Relaxed crystal structures

Zn2(CO3)S (Pmma), relaxed in r2SCAN+rVV10:
{"group": "Pmma", "cell": {"a": 7.113, "b": 6.425, "c": 4.601}, "sites": [["Zn", "4k", 0.25, 0.2744, 0.0637], ["C", "2e", 0.25, 0, 0.5842], ["O", "2e", 0.25, 0, 0.8739], ["O", "4k", 0.25, 0.1767, 0.4654], ["S", "2b", 0, 0.5, 0]]}

Zn2(CO3)S (Pccn), relaxed in r2SCAN+rVV10:
{"group": "Pccn", "cell": {"a": 5.73, "b": 4.987, "c": 13.657}, "sites": [["Zn", "8e", 0.4744, 0.4938, 0.1556], ["S", "4d", 0.25, 0.75, 0.2624], ["C", "4c", 0.25, 0.25, 0.9925], ["O", "4c", 0.25, 0.25, 0.0891], ["O", "8e", 0.4455, 0.2668, 0.9496]]}

Zn2(CO3)S (P2), relaxed in r2SCAN+rVV10:
{"group": "P2", "cell": {"a": 5.594, "b": 4.753, "c": 31.885, "beta": 92.78}, "sites": [["C", "1a", 0, 0, 0], ["O", "1a", 0, 0.2707, 0], ["C", "1c", 0.5, 0.4984, 0], ["O", "1c", 0.5, 0.2277, 0], ["O", "2e", 0.1048, 0.8633, 0.0305], ["O", "2e", 0.6048, 0.6351, 0.0305], ["Zn", "2e", 0.9363, 0.4992, 0.0549], ["Zn", "2e", 0.4359, -0.0007, 0.055], ["C", "2e", 0.3723, 0.4995, 0.1098], ["O", "2e", 0.3707, 0.7705, 0.1099], ["O", "2e", 0.4778, 0.3631, 0.1401], ["O", "2e", 0.2676, 0.3632, 0.0793], ["C", "2e", 0.8724, -0.0013, 0.1097], ["O", "2e", 0.8723, 0.7278, 0.1098], ["O", "2e", 0.9777, 0.1353, 0.1401], ["O", "2e", 0.7674, 0.1349, 0.0793], ["Zn", "2e", 0.3048, -0.0071, 0.1648], ["Zn", "2e", 0.8072, 0.5031, 0.1647], ["C", "2e", 0.7437, 0.0069, 0.2187], ["O", "2e", 0.7391, 0.2795, 0.22], ["O", "2e", 0.8453, 0.8706, 0.2489], ["O", "2e", 0.642, 0.8737, 0.1878], ["C", "2e", 0.2462, 0.4764, 0.2195], ["O", "2e", 0.2443, 0.2091, 0.2198], ["O", "2e", 0.3572, 0.6135, 0.2501], ["O", "2e", 0.1408, 0.6214, 0.19], ["Zn", "2e", 0.6653, 0.4459, 0.2767], ["Zn", "2e", 0.1654, 0.9063, 0.28], ["S", "2e", 0.4586, 0.1243, 0.3205], ["S", "2e", 0.9565, 0.6002, 0.3252], ["Zn", "2e", 0.711, 0.8598, 0.3663], ["Zn", "2e", 0.22, 0.3477, 0.3682], ["S", "2e", 0.9748, 0.1036, 0.4116], ["S", "2e", 0.4759, 0.6112, 0.4114], ["Zn", "2e", 0.2372, 0.8566, 0.4561], ["Zn", "2e", 0.7381, 0.3586, 0.4554], ["S", "1d", 0.5, 0.1096, 0.5], ["S", "1b", 0, 0.6052, 0.5]]}

Zn2(CO3)S (Pna21), relaxed in r2SCAN+rVV10:
{"group": "Pna2_1", "cell": {"a": 7.511, "b": 8.402, "c": 5.973}, "sites": [["S", "4a", 0.0721, 0.1462, 0], ["Zn", "4a", 0.0446, 0.0946, 0.3808], ["Zn", "4a", 0.3558, 0.1908, 0.8658], ["C", "4a", 0.4283, 0.0874, 0.4378], ["O", "4a", 0.4156, 0.2308, 0.5314], ["O", "4a", 0.2869, 0.0068, 0.4173], ["O", "4a", 0.5797, 0.039, 0.3772]]}

Zn2(CO3)S (P2), relaxed in r2SCAN+rVV10:
{"group": "P2", "cell": {"a": 7.542, "b": 4.718, "c": 23.882, "beta": 94.27}, "sites": [["C", "1a", 0, 0.0032, 0], ["O", "1a", 0, 0.2749, 0], ["C", "1c", 0.5, 0, 0], ["O", "1c", 0.5, 0.7284, 0], ["Zn", "2e", 0.2506, 0.5017, -0.0002], ["O", "2e", 0.8974, 0.8645, 0.0311], ["O", "2e", 0.3969, 0.1386, 0.031], ["C", "2e", 0.6237, 0.504, 0.1124], ["O", "2e", 0.6219, 0.7754, 0.1108], ["O", "2e", 0.5235, 0.3668, 0.1447], ["O", "2e", 0.7257, 0.3639, 0.0812], ["C", "2e", 0.1256, 0.4981, 0.112], ["O", "2e", 0.1258, 0.2258, 0.1118], ["O", "2e", 0.023, 0.6356, 0.1432], ["O", "2e", 0.2289, 0.6367, 0.081], ["Zn", "2e", 0.3762, 0.0015, 0.1116], ["Zn", "2e", 0.8746, -0.0006, 0.1117], ["C", "2e", 0.2493, 0.0172, 0.2224], ["O", "2e", 0.2469, 0.2894, 0.2226], ["O", "2e", 0.14, 0.8814, 0.251], ["O", "2e", 0.3618, 0.8818, 0.1942], ["C", "2e", 0.7567, -0.0108, 0.2243], ["O", "2e", 0.7463, 0.7181, 0.2187], ["O", "2e", 0.6764, 0.1138, 0.2628], ["O", "2e", 0.8515, 0.1361, 0.192], ["Zn", "2e", -0.0056, 0.4927, 0.225], ["Zn", "2e", 0.4954, 0.5038, 0.2256], ["S", "2e", 0.9468, 0.5378, 0.3267], ["S", "2e", 0.4606, 0.5721, 0.3242], ["Zn", "2e", 0.1989, 0.7977, 0.3352], ["Zn", "2e", 0.7096, 0.8467, 0.3319], ["Zn", "2e", 0.9787, 0.3406, 0.415], ["Zn", "2e", 0.4838, 0.3457, 0.4113], ["S", "2e", 0.2318, 0.076, 0.4135], ["S", "2e", 0.7304, 0.0698, 0.4168], ["S", "1b", 0, 0.5759, 0.5], ["S", "1d", 0.5, 0.562, 0.5], ["Zn", "2e", 0.2534, 0.8391, 0.4982]]}

Zn2(CO3)S (P2), relaxed in r2SCAN+rVV10:
{"group": "P2", "cell": {"a": 5.617, "b": 4.753, "c": 32.35, "beta": 87.87}, "sites": [["C", "1a", 0, 0, 0], ["O", "1a", 0, 0.2709, 0], ["C", "1c", 0.5, 0.4993, 0], ["O", "1c", 0.5, 0.2285, 0], ["O", "2e", 0.0898, 0.8635, 0.03], ["O", "2e", 0.5902, 0.636, 0.03], ["Zn", "2e", 0.9086, 0.4986, 0.0539], ["Zn", "2e", 0.4088, 0.0004, 0.0541], ["C", "2e", 0.3169, 0.5008, 0.1078], ["O", "2e", 0.3149, 0.7724, 0.1081], ["O", "2e", 0.4072, 0.3646, 0.1376], ["O", "2e", 0.2287, 0.3659, 0.0775], ["C", "2e", 0.8206, -0.002, 0.108], ["O", "2e", 0.8171, 0.7263, 0.1082], ["O", "2e", 0.9152, 0.1341, 0.1373], ["O", "2e", 0.7286, 0.1341, 0.0781], ["Zn", "2e", 0.2254, -0.0064, 0.1619], ["Zn", "2e", 0.7229, 0.5063, 0.1611], ["C", "2e", 0.5973, 0.0335, 0.217], ["O", "2e", 0.6658, 0.2838, 0.2132], ["O", "2e", 0.5574, 0.9378, 0.255], ["O", "2e", 0.5466, 0.8724, 0.1866], ["C", "2e", 0.095, 0.475, 0.2198], ["O", "2e", 0.1729, 0.2224, 0.2158], ["O", "2e", 0.0824, 0.5649, 0.2577], ["O", "2e", 0.036, 0.6306, 0.1897], ["Zn", "2e", 0.7972, 0.7326, 0.2864], ["Zn", "2e", 0.2953, 0.2119, 0.2803], ["S", "2e", 0.5331, 0.4689, 0.325], ["S", "2e", 1.0375, -0.0043, 0.327], ["Zn", "2e", 0.7749, 0.2392, 0.3705], ["Zn", "2e", 0.2799, 0.7308, 0.3683], ["S", "2e", 1.0193, 0.4888, 0.4131], ["S", "2e", 0.5178, -0.0203, 0.4128], ["Zn", "2e", 0.2592, 0.2335, 0.456], ["Zn", "2e", 0.7592, 0.7348, 0.4569], ["S", "1d", 0.5, 0.4816, 0.5], ["S", "1b", 0, -0.0133, 0.5]]}

Zn2(CO3)S (P21/c), relaxed in r2SCAN+rVV10:
{"group": "P2_1/c", "cell": {"a": 6.542, "b": 12.129, "c": 11.156, "beta": 121.91}, "sites": [["Zn", "4e", 0.1058, 0.1134, 0.4963], ["Zn", "4e", 0.1824, 0.1653, 0.2138], ["Zn", "4e", 0.309, 0.6709, 0.7869], ["Zn", "4e", 0.3644, 0.5077, 0.3295], ["C", "4e", 0.1041, 0.0842, 0.9417], ["C", "4e", 0.3961, 0.5882, 0.0577], ["O", "4e", 0.034, 0.1346, 0.0134], ["O", "4e", 0.0402, 0.5699, 0.6913], ["O", "4e", 0.1793, 0.5492, 0.9872], ["O", "4e", 0.3202, 0.0461, 0.9946], ["O", "4e", 0.4738, 0.0735, 0.3081], ["O", "4e", 0.4815, 0.6412, 0.9949], ["S", "4e", 0.112, 0.6602, 0.2359], ["S", "4e", 0.3535, 0.161, 0.7262]]}
